Relaxed structures from a DFT study of Mn on Cu's site at the 1/2⟨110⟩ edge dislocation in Cu (Fm-3m)

They can include metastable forms and reference structures, such as a clean host or a free molecule. Learned potentials proposed many of the starting structures, and made any amorphous part.

The defect in the perfect supercell (Cu287Mn, net moment 3.8 μB), relaxed in PBEsol with the first 48 atoms held:
288
Lattice="20.1574 0 0 10.0787 18.5157 0 0 0 8.7284" pbc="T T T"
Cu 5.039 6.172 0
Cu 7.559 6.172 0
Cu 10.079 6.172 0
Cu 12.598 6.172 0
Cu 8.819 2.057 0.727
Cu 16.378 8.229 0.727
Cu 18.898 8.229 0.727
Cu 21.417 8.229 0.727
Cu 18.898 14.401 0.727
Cu 7.559 4.115 1.455
Cu 10.079 4.115 1.455
Cu 17.638 10.287 1.455
Cu 20.157 10.287 1.455
Cu 8.819 0 2.182
Cu 6.299 6.172 2.182
Cu 8.819 6.172 2.182
Cu 11.339 6.172 2.182
Cu 18.898 12.344 2.182
Cu 15.118 8.229 2.91
Cu 17.638 8.229 2.91
Cu 20.157 8.229 2.91
Cu 22.677 8.229 2.91
Cu 8.819 4.115 3.637
Cu 18.898 10.287 3.637
Cu 5.039 6.172 4.364
Cu 7.559 6.172 4.364
Cu 10.079 6.172 4.364
Cu 12.598 6.172 4.364
Cu 8.819 2.057 5.092
Cu 16.378 8.229 5.092
Cu 18.898 8.229 5.092
Cu 21.417 8.229 5.092
Cu 18.898 14.401 5.092
Cu 7.559 4.115 5.819
Cu 10.079 4.115 5.819
Cu 17.638 10.287 5.819
Cu 20.157 10.287 5.819
Cu 8.819 0 6.546
Cu 6.299 6.172 6.546
Cu 8.819 6.172 6.546
Cu 11.339 6.172 6.546
Cu 18.898 12.344 6.546
Cu 15.118 8.229 7.274
Cu 17.638 8.229 7.274
Cu 20.157 8.229 7.274
Cu 22.677 8.229 7.274
Cu 8.819 4.115 8.001
Cu 18.898 10.287 8.001
Cu 0.01 0.017 0.004
Cu 2.526 0.003 0.002
Cu 5.043 0.001 0
Cu 7.56 0.001 0
Cu 10.078 0 0
Cu 12.596 0.001 0.001
Cu 15.112 0.002 0.002
Cu 17.629 0.015 0.004
Cu 15.118 6.172 -0.001
Cu 17.637 6.173 -0.001
Cu 20.158 6.173 -0.001
Cu 22.677 6.172 -0.001
Cu 7.559 12.338 0.004
Cu 10.08 12.338 0.003
Cu 12.599 12.344 0
Cu 15.119 12.344 0
Cu 17.639 12.343 0
Cu 20.158 12.344 0
Cu 22.677 12.344 0
Cu 25.197 12.344 0
Cu 1.266 2.067 0.729
Cu 3.782 2.059 0.728
Cu 6.3 2.058 0.728
Cu 11.338 2.058 0.728
Cu 13.855 2.059 0.728
Cu 16.372 2.067 0.729
Cu 18.897 2.065 0.725
Cu 6.299 8.229 0.728
Cu 8.819 8.228 0.729
Cu 11.339 8.229 0.728
Cu 13.859 8.229 0.728
Cu 23.936 8.229 0.728
Cu 8.82 14.386 0.739
Cu 11.339 14.402 0.727
Cu 13.86 14.401 0.727
Cu 16.38 14.401 0.727
Cu 21.417 14.401 0.727
Cu 23.937 14.401 0.727
Cu 26.458 14.402 0.728
Cu 2.523 4.119 1.456
Cu 5.04 4.115 1.455
Cu 12.598 4.115 1.455
Cu 15.115 4.119 1.456
Cu 17.637 4.117 1.454
Cu 20.158 4.117 1.454
Cu 7.559 10.285 1.457
Cu 10.079 10.284 1.458
Cu 12.599 10.286 1.455
Cu 15.118 10.287 1.455
Cu 22.677 10.287 1.455
Cu 25.197 10.286 1.455
Cu 10.089 16.459 1.469
Cu 12.607 16.459 1.453
Cu 15.122 16.459 1.456
Cu 17.639 16.459 1.455
Cu 20.157 16.458 1.455
Cu 22.674 16.459 1.456
Cu 25.189 16.459 1.453
Cu 27.709 16.458 1.469
Cu 1.265 0.003 2.183
Cu 3.784 0.002 2.183
Cu 6.301 0.001 2.183
Cu 11.337 0.001 2.183
Cu 13.854 0.001 2.184
Cu 16.373 0.002 2.183
Cu 18.898 0.001 2.177
Cu 3.781 6.174 2.183
Cu 13.857 6.173 2.183
Cu 16.378 6.173 2.182
Cu 18.897 6.174 2.18
Cu 21.417 6.173 2.182
Cu 8.819 12.335 2.192
Cu 11.339 12.344 2.184
Cu 13.859 12.345 2.182
Cu 16.379 12.344 2.181
Cu 21.417 12.344 2.181
Cu 23.937 12.344 2.182
Cu 26.457 12.344 2.184
Cu 2.522 2.059 2.91
Cu 5.041 2.058 2.911
Cu 7.56 2.058 2.91
Cu 10.078 2.058 2.91
Cu 12.597 2.058 2.911
Cu 15.116 2.058 2.91
Cu 17.637 2.058 2.906
Cu 20.157 2.058 2.906
Cu 5.04 8.23 2.91
Cu 7.559 8.228 2.91
Cu 10.079 8.228 2.911
Cu 12.598 8.23 2.91
Cu 10.08 14.399 2.915
Cu 12.601 14.401 2.909
Cu 15.12 14.401 2.908
Cu 17.639 14.401 2.909
Cu 20.157 14.401 2.909
Cu 22.676 14.4 2.908
Cu 25.195 14.401 2.909
Cu 27.716 14.399 2.916
Cu 3.78 4.115 3.638
Cu 6.3 4.115 3.638
Cu 11.338 4.115 3.637
Cu 13.858 4.114 3.638
Cu 16.377 4.115 3.636
Cu 18.897 4.119 3.633
Cu 21.417 4.115 3.636
Cu 6.3 10.286 3.638
Cu 8.819 10.282 3.641
Cu 11.339 10.286 3.638
Cu 13.859 10.287 3.636
Cu 16.379 10.286 3.636
Cu 21.417 10.286 3.636
Cu 23.937 10.286 3.636
Cu 11.35 16.459 3.637
Cu 13.862 16.459 3.637
Cu 16.38 16.458 3.637
Cu 18.898 16.458 3.637
Cu 21.415 16.459 3.637
Cu 23.933 16.458 3.637
Cu 26.445 16.458 3.637
Cu 28.976 16.458 3.637
Cu 0.001 0.002 4.358
Cu 2.522 0 4.365
Cu 5.041 0.001 4.365
Cu 7.56 0 4.364
Cu 10.078 0 4.364
Cu 12.597 0 4.366
Cu 15.116 0 4.365
Cu 17.637 0.001 4.359
Cu 15.118 6.171 4.364
Cu 17.638 6.173 4.363
Cu 20.158 6.173 4.364
Cu 22.677 6.171 4.364
Cu 7.559 12.343 4.368
Cu 10.08 12.342 4.368
Cu 12.601 12.343 4.364
Cu 15.12 12.343 4.363
Cu 17.639 12.343 4.364
Cu 20.157 12.344 4.364
Cu 22.676 12.343 4.363
Cu 25.195 12.342 4.364
Cu 1.26 2.057 5.09
Cu 3.78 2.057 5.092
Cu 6.3 2.058 5.092
Cu 11.338 2.058 5.093
Cu 13.858 2.057 5.093
Cu 16.378 2.057 5.09
Cu 18.897 2.065 5.082
Cu 6.299 8.228 5.092
Cu 8.819 8.227 5.093
Cu 11.339 8.228 5.092
Cu 13.86 8.227 5.091
Cu 23.936 8.227 5.091
Cu 8.819 14.4 5.097
Cu 11.344 14.399 5.091
Cu 13.862 14.4 5.09
Cu 16.38 14.4 5.091
Cu 21.416 14.4 5.091
Cu 23.933 14.399 5.09
Cu 26.452 14.398 5.091
Cu 2.52 4.115 5.819
Cu 5.039 4.114 5.819
Cu 12.598 4.114 5.819
Cu 15.118 4.115 5.819
Cu 17.637 4.116 5.817
Cu 20.157 4.116 5.817
Cu 7.559 10.284 5.82
Cu 10.08 10.284 5.821
Cu 12.602 10.282 5.818
Cu 15.119 10.286 5.819
Cu 22.676 10.286 5.819
Cu 25.194 10.281 5.818
Cu 10.087 16.459 5.805
Cu 12.606 16.458 5.821
Cu 15.122 16.458 5.817
Cu 17.639 16.458 5.819
Cu 20.157 16.458 5.819
Cu 22.674 16.458 5.818
Cu 25.189 16.457 5.821
Cu 27.706 16.457 5.806
Cu 1.259 -0.001 6.546
Cu 3.78 0 6.547
Cu 6.3 0 6.547
Cu 11.337 0 6.547
Cu 13.857 0 6.547
Cu 16.378 -0.001 6.547
Cu 18.897 0.015 6.535
Cu 3.78 6.172 6.546
Cu 13.858 6.172 6.546
Cu 16.378 6.172 6.546
Cu 18.898 6.173 6.545
Cu 21.417 6.172 6.546
Cu 8.819 12.336 6.549
Cu 11.345 12.334 6.545
Cu 13.861 12.342 6.546
Cu 16.379 12.344 6.546
Cu 21.417 12.343 6.546
Cu 23.935 12.342 6.546
Cu 26.451 12.334 6.545
Cu 2.519 2.057 7.274
Cu 5.04 2.058 7.274
Cu 7.559 2.058 7.274
Cu 10.078 2.058 7.274
Cu 12.598 2.057 7.274
Cu 15.118 2.057 7.274
Cu 17.637 2.063 7.271
Cu 20.158 2.063 7.271
Cu 5.039 8.229 7.274
Cu 7.559 8.228 7.274
Cu 10.079 8.227 7.275
Cu 12.599 8.229 7.274
Cu 10.088 14.386 7.27
Cu 12.605 14.399 7.272
Cu 15.121 14.4 7.273
Cu 17.639 14.401 7.273
Cu 20.157 14.401 7.273
Cu 22.674 14.4 7.274
Cu 25.191 14.398 7.272
Cu 27.707 14.384 7.27
Cu 3.78 4.115 8.001
Cu 6.299 4.115 8.001
Cu 11.338 4.115 8.001
Cu 13.858 4.115 8.001
Cu 16.377 4.117 8
Cu 18.898 4.119 7.999
Cu 21.417 4.117 8
Cu 6.299 10.284 8.002
Cu 8.819 10.282 8.003
Cu 11.339 10.284 8.002
Cu 13.859 10.286 8.001
Cu 16.378 10.286 8.001
Cu 21.417 10.286 8.001
Cu 23.937 10.286 8.002
Cu 11.357 16.459 8.002
Cu 13.872 16.459 8.001
Cu 16.383 16.459 8.001
Cu 18.898 16.459 8.001
Cu 21.413 16.458 8.002
Cu 23.923 16.458 8.001
Cu 26.439 16.458 8.001
Mn 28.976 16.459 8.001
